Relaxed structures from a DFT study of gaseous Te(NCO)2; name: bis(isocyanato)tellurium

They can include metastable forms and fragments. An ion may have rearranged or come apart. Learned potentials proposed many of the starting structures.

The neutral form of Te(NCO)2 (2 C, 2 N, 2 O and 1 Te atoms, singlet), relaxed in ωB97X-D3(BJ):
7
pbc="F F F"
Te 0.525 1.254 -1.038
O -2.825 0.723 1.005
C -2.035 0.603 0.162
N -1.272 0.405 -0.762
O 2.216 -2.12 0.155
C 1.862 -1.014 0.178
N 1.529 0.148 0.3

The cation of Te(NCO)2 (2 C, 2 N, 2 O and 1 Te atoms, charge +1, doublet), relaxed in ωB97X-D3(BJ):
7
pbc="F F F"
Te 0.449 0.801 -1.372
O -2.533 0.612 1.147
C -1.902 0.931 0.251
N -1.278 1.327 -0.74
O 2.649 -1.937 0.494
C 1.791 -1.232 0.221
N 0.824 -0.502 -0.002

The anion of Te(NCO)2 (2 C, 2 N, 2 O and 1 Te atoms, charge -1, doublet), relaxed in ωB97X-D3(BJ):
7
pbc="F F F"
Te 0 -0.009 0.017
O -2.133 -3.665 -1.788
C -1.595 -2.715 -1.295
N -1.066 -1.776 -0.805
O 2.128 3.685 1.753
C 1.595 2.718 1.289
N 1.071 1.761 0.83
